Relaxed point defects in BaIn2Se4 (Fddd)

Each is one defect in a periodic cell, named by the atoms that it adds and removes. Nearby atoms may have rearranged, and its site needn't be the most stable one. Unless it was free, the lattice is the bulk crystal's, which may come from another functional.

Ti in place of one In atom (Ba8In15Se32Ti, charge +1), relaxed in r2SCAN+rVV10:
56
Lattice="-6.8197 11.2646 0 -6.8197 -11.2646 0 -6.8197 0 11.3838" pbc="T T T"
Se -6.757 -7.721 0.041
In -8.528 -5.893 0.019
Se -7.044 -3.719 0.027
Se -10.015 -1.924 0.01
In -12.469 -1.233 0.004
In -8.518 0.244 0.006
Se -10.239 -5.624 1.989
Se -13.665 -0.009 1.986
Se -6.814 -0.009 1.981
Se -10.219 5.615 1.966
Ba -11.9 2.772 2.809
Ba -5.122 2.821 2.835
Ba -8.55 8.44 2.799
Ba -8.564 -2.799 2.859
Se -10.209 -0.011 3.709
Se -3.427 -0.017 3.72
Se -6.836 5.653 3.73
Se -6.675 -5.507 3.772
Se -10.414 -7.494 5.717
In -7.971 -6.796 5.695
In -11.964 -5.35 5.709
Se -10.178 -3.542 5.717
Se -6.823 -2.185 5.714
Se -13.892 -1.897 5.664
In -11.428 -1.231 5.681
In -5.086 -0.249 5.707
In -15.348 0.291 5.678
In -9.054 1.218 5.7
Se -6.59 1.884 5.72
Se -13.587 2.151 5.661
Se -10.309 3.516 5.663
In -8.538 5.328 5.674
Ti -12.584 6.905 5.692
Se -10.243 7.426 5.67
Se -13.482 5.755 7.616
Se -13.697 -5.636 7.653
Se -17.031 0.001 7.665
Se -10.248 -0.015 7.671
Ba -15.362 -2.823 8.538
Ba -11.907 2.782 8.515
Ba -11.939 -8.442 8.599
Ba -8.559 -2.789 8.571
Se -10.229 -5.625 9.375
Se -13.65 -0.009 9.41
Se -6.803 -0.004 9.392
Se -10.208 5.611 9.421
Se -13.408 3.721 11.34
In -11.407 -4.409 11.372
Se -10.174 -2.086 11.374
In -11.945 -0.259 11.382
In -8.001 1.221 11.378
Se -10.453 1.913 11.373
Se -17.099 2.081 11.382
In -15.863 4.404 11.361
In -11.922 5.896 11.381
Se -13.71 7.709 11.363

Ti in place of one In atom (Ba8In15Se32Ti, charge -1, atomic moments summing to 1.5 μB), relaxed in r2SCAN+rVV10:
56
Lattice="-6.8197 11.2646 0 -6.8197 -11.2646 0 -6.8197 0 11.3838" pbc="T T T"
Se -6.766 -7.725 0.035
In -8.531 -5.887 0.038
Se -7.05 -3.711 0.016
Se -10.003 -1.936 0.049
In -12.457 -1.237 0.02
In -8.524 0.242 0.02
Se -10.291 2.08 0.039
Se -10.257 -5.623 1.986
Se -13.664 0 1.983
Se -6.792 -0.017 1.972
Se -10.225 5.629 1.958
Ba -5.139 2.826 2.849
Ba -8.574 8.457 2.827
Ba -11.956 2.837 2.874
Ba -8.474 -2.841 2.953
Se -10.202 -0.003 3.704
Se -3.404 0.042 3.718
Se -6.826 5.658 3.712
Se -6.813 -5.624 3.768
Se -10.534 -7.591 5.719
In -8.044 -6.866 5.688
In -11.971 -5.406 5.708
Se -10.199 -3.569 5.717
Se -6.728 -2.157 5.709
Se -13.849 -1.931 5.665
In -11.408 -1.221 5.684
In -5.103 -0.203 5.716
In -15.327 0.248 5.68
In -9.048 1.23 5.703
Se -6.612 1.968 5.722
Se -13.559 2.058 5.658
Se -10.283 3.558 5.666
In -8.573 5.47 5.676
Ti -12.468 6.831 5.682
Se -10.06 7.606 5.661
Se -13.611 5.644 7.604
Se -13.686 -5.627 7.672
Se -10.242 -0.009 7.683
Se -16.999 0.057 7.677
Ba -11.967 2.838 8.45
Ba -15.392 -2.814 8.504
Ba -8.469 -2.844 8.476
Ba -11.955 -8.438 8.59
Se -10.234 -5.636 9.38
Se -13.665 0.003 9.415
Se -6.792 -0.011 9.404
Se -10.204 5.611 9.427
Se -10.159 -2.09 11.326
Se -10.461 1.92 11.342
In -11.416 -4.407 11.359
In -11.934 -0.262 11.359
In -8.011 1.215 11.374
Se -13.415 3.706 11.351
In -15.866 4.405 11.363
In -11.933 5.888 11.375
Se -13.712 7.713 11.369

Ti in place of one In atom (Ba8In15Se32Ti, atomic moments summing to 0.9 μB), loosely relaxed in r2SCAN+rVV10:
56
Lattice="-6.8197 11.2646 0 -6.8197 -11.2646 0 -6.8197 0 11.3838" pbc="T T T"
Se -6.75 -7.737 0.032
In -8.517 -5.902 0.026
Se -7.04 -3.723 0.018
Se -10 -1.945 0.032
In -12.456 -1.254 0.018
In -8.512 0.227 0.004
Se -10.274 2.067 0.008
In -5.102 5.878 -0.001
Se -10.236 -5.634 1.985
Se -13.656 -0.02 1.989
Se -6.799 -0.023 1.975
Se -10.214 5.606 1.963
Ba -11.908 2.783 2.835
Ba -8.566 8.432 2.827
Ba -8.51 -2.828 2.907
Ba -5.117 2.812 2.853
Se -6.744 -5.602 3.717
Se -10.19 -0.011 3.714
Se -3.41 0.005 3.72
Se -6.82 5.643 3.726
Se -10.418 -7.515 5.719
In -7.962 -6.835 5.694
In -11.961 -5.37 5.71
Se -10.179 -3.552 5.72
Se -6.78 -2.242 5.716
Se -13.866 -1.911 5.667
In -11.409 -1.23 5.687
In -5.089 -0.312 5.71
In -15.344 0.266 5.679
In -9.032 1.23 5.701
Se -6.569 1.869 5.721
Se -13.574 2.1 5.662
Se -10.281 3.531 5.664
In -8.573 5.436 5.673
Ti -12.566 6.778 5.689
Se -10.192 7.509 5.664
Se -13.684 -5.644 7.656
Se -17.013 0.023 7.669
Se -10.223 -0.016 7.673
Se -13.542 5.661 7.665
Ba -15.387 -2.835 8.509
Ba -8.503 -2.827 8.528
Ba -11.913 2.786 8.492
Ba -11.935 -8.45 8.583
Se -10.225 -5.639 9.38
Se -13.642 -0.024 9.408
Se -6.784 -0.023 9.402
Se -10.201 5.596 9.428
In -11.404 -4.419 11.37
Se -10.156 -2.1 11.354
In -11.932 -0.274 11.374
In -7.994 1.204 11.378
Se -10.446 1.902 11.365
Se -13.402 3.697 11.352
In -15.855 4.393 11.361
Se -13.708 7.695 11.374

Ti in place of one In atom (Ba8In15Se32Ti, charge -3), loosely relaxed in r2SCAN+rVV10:
56
Lattice="-6.8197 11.2646 0 -6.8197 -11.2646 0 -6.8197 0 11.3838" pbc="T T T"
Se -6.717 -7.721 0.043
In -8.471 -5.869 0.009
Se -9.733 -2.219 0.049
In -12.17 -0.755 0.032
In -8.521 0.053 0.033
In -1.197 1.186 0
Se -6.731 7.909 0.026
Se -10.267 1.957 0.054
Se -10.213 -5.668 1.948
Se -6.763 -0.047 1.985
Se -10.102 5.506 1.981
Se -14.023 0.202 2.222
Ba -8.522 8.49 2.684
Ba -5.12 2.805 2.807
Ba -8.452 -2.938 2.936
Ba -12.041 2.752 2.9
Se -6.545 -5.532 3.605
Se -10.251 -0.125 3.692
Se -6.832 5.665 3.683
Se -3.517 -0.016 3.753
Se -13.932 -1.914 5.608
In -15.329 0.337 5.599
In -8.576 5.36 5.635
Se -9.957 7.57 5.615
Se -10.867 -7.324 5.704
Ti -12.237 -5.422 5.697
Se -10.351 -3.802 5.746
In -11.444 -1.394 5.652
In -5.174 -0.252 5.731
In -9.084 1.052 5.727
Se -6.693 1.887 5.661
Se -13.69 2.237 5.748
Se -10.252 3.455 5.662
In -12.407 6.837 5.709
In -8.205 -6.48 5.784
Se -6.903 -2.115 5.769
Se -17.036 0.029 7.632
Se -13.715 -5.643 7.663
Se -10.358 -0.152 7.651
Se -13.286 5.769 7.862
Ba -15.346 -2.812 8.525
Ba -11.938 2.792 8.463
Ba -12.018 -8.52 8.597
Ba -8.422 -2.873 8.613
Se -7.163 0.187 9.185
Se -10.124 -5.772 9.368
Se -13.64 -0.003 9.411
Se -10.145 5.584 9.421
Se -10.192 -2.173 11.316
Se -10.483 1.898 11.335
Se -13.306 3.733 11.332
In -11.915 5.993 11.321
In -11.375 -4.607 11.381
Se -13.774 -3.728 11.37
In -11.912 -0.297 11.363
In -15.796 4.264 11.377

Ti in place of one In atom (Ba8In15Se32Ti, charge -2, atomic moments summing to 0.9 μB), loosely relaxed in r2SCAN+rVV10:
56
Lattice="-6.8197 11.2646 0 -6.8197 -11.2646 0 -6.8197 0 11.3838" pbc="T T T"
Se -6.791 -7.775 0.029
Se -7.054 -3.708 0.028
In -12.431 -1.315 0.042
In -5.104 -0.25 0.012
In -8.525 0.359 0.025
In -1.17 1.106 0.001
Se -3.586 1.896 0.04
In -5.11 5.75 0.046
Se -9.946 -1.878 0.053
Se -6.411 3.523 0.127
Se -10.394 5.74 1.936
Se -10.174 -5.613 1.991
Se -13.616 -0.065 2.017
Se -6.789 0.011 1.991
Ba -11.845 2.852 2.732
Ba -8.539 8.338 2.789
Ba -8.466 -2.825 2.892
Ba -5.078 2.898 2.972
Se -10.192 -0.008 3.691
Se -3.399 0.013 3.743
Se -6.859 -5.69 3.757
Se -6.542 5.788 4.099
Se -10.212 -3.62 5.572
In -11.385 -1.295 5.645
Se -10.305 3.533 5.616
Se -6.848 -2.12 5.725
Se -13.871 -1.924 5.692
In -5.094 -0.275 5.717
In -15.316 0.256 5.707
In -9.06 1.219 5.689
Se -13.544 2.079 5.654
In -8.518 5.367 5.717
In -12.44 6.8 5.688
Se -10.012 7.557 5.69
Se -10.538 -7.347 5.843
In -8.027 -6.895 5.77
Se -6.6 1.883 5.778
Ti -11.92 -5.307 6.315
Se -17.02 0.012 7.679
Se -10.249 -0.035 7.65
Se -13.588 5.607 7.716
Se -13.916 -5.786 7.842
Ba -8.583 -2.898 8.484
Ba -11.91 2.794 8.549
Ba -15.35 -2.833 8.582
Ba -11.918 -8.491 8.679
Se -10.789 -5.314 8.799
Se -6.757 -0.102 9.405
Se -13.639 -0.004 9.427
Se -10.251 5.634 9.432
In -15.592 4.857 11.002
In -11.418 -4.445 11.209
Se -10.152 -2.086 11.321
In -15.331 -5.892 11.367
Se -16.966 2.28 11.36
Se -13.687 7.637 11.356
